Relaxed structures from a DFT study of Rh(CH2CHCHCH2)Cp adsorbed on Rh(211)

They can include metastable forms and reference structures, such as a clean host or a free molecule. Learned potentials proposed many of the starting structures, and made any amorphous part.

A slab (C9H11Rh121), relaxed in rev-vdW-DF2 with the first 60 atoms held:
141
Lattice="13.4753 0 0 -2.6951 13.2031 0 0 0 27.5" pbc="T T F"
Rh 6.738 0 6
Rh -0.27 1.32 6
Rh 6.199 2.641 6
Rh -0.808 3.961 6
Rh 5.66 5.281 6
Rh -1.347 6.601 6
Rh 5.121 7.922 6
Rh -1.887 9.242 6
Rh 4.582 10.562 6
Rh -2.426 11.883 6
Rh 2.156 0.44 6.778
Rh 8.624 1.76 6.778
Rh 1.617 3.081 6.778
Rh 8.085 4.401 6.778
Rh 1.078 5.721 6.778
Rh 7.546 7.042 6.778
Rh 0.539 8.362 6.778
Rh 7.007 9.682 6.778
Rh 0 11.002 6.778
Rh 6.468 12.323 6.778
Rh 11.05 0.88 7.556
Rh 4.043 2.2 7.556
Rh 10.511 3.521 7.556
Rh 3.504 4.841 7.556
Rh 9.972 6.161 7.556
Rh 2.965 7.482 7.556
Rh 9.433 8.802 7.556
Rh 2.426 10.122 7.556
Rh 8.894 11.443 7.556
Rh 1.887 12.763 7.556
Rh 0 0 8.334
Rh 6.468 1.32 8.334
Rh -0.539 2.641 8.334
Rh 5.929 3.961 8.334
Rh -1.078 5.281 8.334
Rh 5.39 6.601 8.334
Rh -1.617 7.922 8.334
Rh 4.851 9.242 8.334
Rh -2.156 10.562 8.334
Rh 4.312 11.883 8.334
Rh 8.894 0.44 9.112
Rh 1.887 1.76 9.112
Rh 8.355 3.081 9.112
Rh 1.347 4.401 9.112
Rh 7.816 5.721 9.112
Rh 0.808 7.042 9.112
Rh 7.277 8.362 9.112
Rh 0.27 9.682 9.112
Rh 6.738 11.002 9.112
Rh -0.269 12.323 9.112
Rh 4.312 0.88 9.89
Rh 10.78 2.2 9.89
Rh 3.773 3.521 9.89
Rh 10.241 4.841 9.89
Rh 3.234 6.161 9.89
Rh 9.702 7.482 9.89
Rh 2.695 8.802 9.89
Rh 9.163 10.122 9.89
Rh 2.156 11.443 9.89
Rh 8.624 12.763 9.89
Rh 6.717 0.003 10.643
Rh 13.2 1.317 10.646
Rh 5.099 7.918 10.646
Rh 6.178 2.636 10.652
Rh 12.649 3.955 10.651
Rh 5.64 5.276 10.652
Rh 12.107 6.597 10.652
Rh 11.566 9.241 10.656
Rh 4.559 10.569 10.655
Rh 11.038 11.88 10.654
Rh 2.129 0.428 11.399
Rh 8.595 1.739 11.42
Rh 1.59 3.078 11.396
Rh 8.057 4.383 11.395
Rh 1.045 5.714 11.395
Rh 7.515 7.039 11.397
Rh 0.508 8.354 11.398
Rh 6.972 9.687 11.401
Rh -0.025 10.99 11.401
Rh 6.431 12.336 11.437
Rh 11.042 0.88 12.178
Rh 4.037 2.207 12.18
Rh 10.51 3.509 12.172
Rh 3.501 4.853 12.19
Rh 9.969 6.154 12.173
Rh 2.955 7.48 12.194
Rh 9.431 8.81 12.181
Rh 2.423 10.108 12.187
Rh 8.873 11.463 12.198
Rh 1.886 12.751 12.186
Rh 13.464 0.007 13.023
Rh 6.452 1.327 13.016
Rh 12.935 2.64 13.027
Rh 5.928 3.966 13.037
Rh 12.387 5.27 13.034
Rh 5.394 6.604 13.018
Rh 11.855 7.924 13.038
Rh 4.868 9.208 13.005
Rh -2.155 10.573 13.044
Rh 4.307 11.895 13.037
Rh 1.87 1.752 13.693
Rh 8.338 3.106 13.679
Rh 1.333 4.398 13.695
Rh 7.807 5.716 13.695
Rh 0.766 7.018 13.683
Rh 7.282 8.344 13.71
Rh 0.257 9.684 13.703
Rh 6.713 10.967 13.736
Rh -0.279 12.319 13.7
Rh 8.809 0.439 13.884
Rh 4.244 0.874 14.416
Rh 10.799 2.181 14.439
Rh 3.714 3.495 14.411
Rh 10.194 4.834 14.407
Rh 9.654 7.46 14.413
Rh 9.114 10.097 14.414
Rh 2.131 11.447 14.435
Rh 3.197 6.14 14.46
Rh 2.597 8.771 14.492
Rh 8.585 12.727 14.457
Rh 4.521 10.504 15.217
C 8.073 0.126 15.934
H 7.062 0.552 15.957
C 9.112 1.113 16.041
C 10.545 0.911 16.176
H 8.754 2.131 16.245
H 5.827 6.932 16.446
C 3.61 7.222 16.356
C 5.455 11.956 16.446
H 8.197 13.06 16.408
H 3.243 6.192 16.585
C 4.972 7.599 16.552
C 2.782 8.41 16.595
H 6.476 11.617 16.675
H 11.098 1.609 16.826
C 5.035 8.958 16.932
H 1.762 8.343 16.981
C 3.692 9.486 16.992
H 5.932 9.434 17.324
H 4.81 11.86 17.336
H 3.362 10.3 17.637

A slab (C9H11Rh121), relaxed in rev-vdW-DF2 with the first 60 atoms held:
141
Lattice="13.4753 0 0 -2.6951 13.2031 0 0 0 27.5" pbc="T T F"
Rh 6.738 0 6
Rh -0.27 1.32 6
Rh 6.199 2.641 6
Rh -0.808 3.961 6
Rh 5.66 5.281 6
Rh -1.347 6.601 6
Rh 5.121 7.922 6
Rh -1.887 9.242 6
Rh 4.582 10.562 6
Rh -2.426 11.883 6
Rh 2.156 0.44 6.778
Rh 8.624 1.76 6.778
Rh 1.617 3.081 6.778
Rh 8.085 4.401 6.778
Rh 1.078 5.721 6.778
Rh 7.546 7.042 6.778
Rh 0.539 8.362 6.778
Rh 7.007 9.682 6.778
Rh 0 11.002 6.778
Rh 6.468 12.323 6.778
Rh 11.05 0.88 7.556
Rh 4.043 2.2 7.556
Rh 10.511 3.521 7.556
Rh 3.504 4.841 7.556
Rh 9.972 6.161 7.556
Rh 2.965 7.482 7.556
Rh 9.433 8.802 7.556
Rh 2.426 10.122 7.556
Rh 8.894 11.443 7.556
Rh 1.887 12.763 7.556
Rh 0 0 8.334
Rh 6.468 1.32 8.334
Rh -0.539 2.641 8.334
Rh 5.929 3.961 8.334
Rh -1.078 5.281 8.334
Rh 5.39 6.601 8.334
Rh -1.617 7.922 8.334
Rh 4.851 9.242 8.334
Rh -2.156 10.562 8.334
Rh 4.312 11.883 8.334
Rh 8.894 0.44 9.112
Rh 1.887 1.76 9.112
Rh 8.355 3.081 9.112
Rh 1.347 4.401 9.112
Rh 7.816 5.721 9.112
Rh 0.808 7.042 9.112
Rh 7.277 8.362 9.112
Rh 0.27 9.682 9.112
Rh 6.738 11.002 9.112
Rh -0.269 12.323 9.112
Rh 4.312 0.88 9.89
Rh 10.78 2.2 9.89
Rh 3.773 3.521 9.89
Rh 10.241 4.841 9.89
Rh 3.234 6.161 9.89
Rh 9.702 7.482 9.89
Rh 2.695 8.802 9.89
Rh 9.163 10.122 9.89
Rh 2.156 11.443 9.89
Rh 8.624 12.763 9.89
Rh 13.188 1.319 10.649
Rh 6.174 2.639 10.653
Rh 12.648 3.959 10.653
Rh 5.637 5.279 10.652
Rh 12.11 6.597 10.653
Rh 5.1 7.915 10.652
Rh 11.572 9.237 10.65
Rh 4.561 10.555 10.652
Rh 11.032 11.879 10.651
Rh 4.022 13.2 10.655
Rh 2.129 0.427 11.412
Rh 8.594 1.755 11.39
Rh 1.589 3.067 11.397
Rh 8.051 4.394 11.393
Rh 1.048 5.715 11.395
Rh 7.513 7.034 11.394
Rh 0.508 8.365 11.399
Rh 6.973 9.674 11.392
Rh -0.03 11.005 11.415
Rh 6.438 12.316 11.388
Rh 11.049 0.88 12.175
Rh 4.044 2.188 12.195
Rh 10.51 3.521 12.176
Rh 3.501 4.833 12.18
Rh 9.971 6.163 12.177
Rh 2.959 7.489 12.179
Rh 9.431 8.803 12.176
Rh 2.422 10.132 12.191
Rh 8.889 11.442 12.174
Rh 1.895 12.763 12.211
Rh 13.464 0.007 13.013
Rh 6.467 1.327 13.018
Rh 12.929 2.649 13.035
Rh 5.932 3.967 13.033
Rh -1.08 5.285 13.038
Rh 5.388 6.604 13.039
Rh 11.854 7.92 13.036
Rh 4.855 9.242 13.033
Rh 11.311 10.559 13.02
Rh 4.317 11.882 13.016
Rh 8.884 0.44 13.691
Rh 1.859 1.776 13.7
Rh 8.347 3.081 13.692
Rh 1.331 4.4 13.694
Rh 7.805 5.72 13.694
Rh 0.793 7.039 13.695
Rh 7.265 8.36 13.694
Rh 0.252 9.663 13.701
Rh 6.727 11.001 13.691
Rh -0.291 12.323 13.725
Rh 10.723 2.187 14.414
Rh 3.708 3.526 14.414
Rh 10.184 4.83 14.414
Rh 3.172 6.149 14.411
Rh 9.644 7.473 14.414
Rh 2.639 8.77 14.413
Rh 9.106 10.111 14.411
Rh 8.564 12.75 14.411
Rh 4.261 0.909 14.499
Rh 2.146 11.389 14.493
H -2.39 12.63 15.609
H 6.503 1.083 15.765
H 4.26 12.145 15.761
C 5.492 1.301 16.149
H -1.418 10.15 16.084
C 3.425 11.538 16.153
H 5.399 2.361 16.423
H 3.772 10.533 16.428
C -1.699 12.36 16.411
Rh 0.571 12.428 16.363
C -1.209 11.035 16.685
C 4.973 0.373 17.147
C 2.585 12.181 17.16
C 1.468 0.03 17.443
H 1.254 1.093 17.524
C -0.44 11.09 17.879
H 4.577 0.812 18.067
H 2.425 11.639 18.097
H 0.068 10.251 18.347
C -0.446 12.446 18.344
H 0.055 12.812 19.238
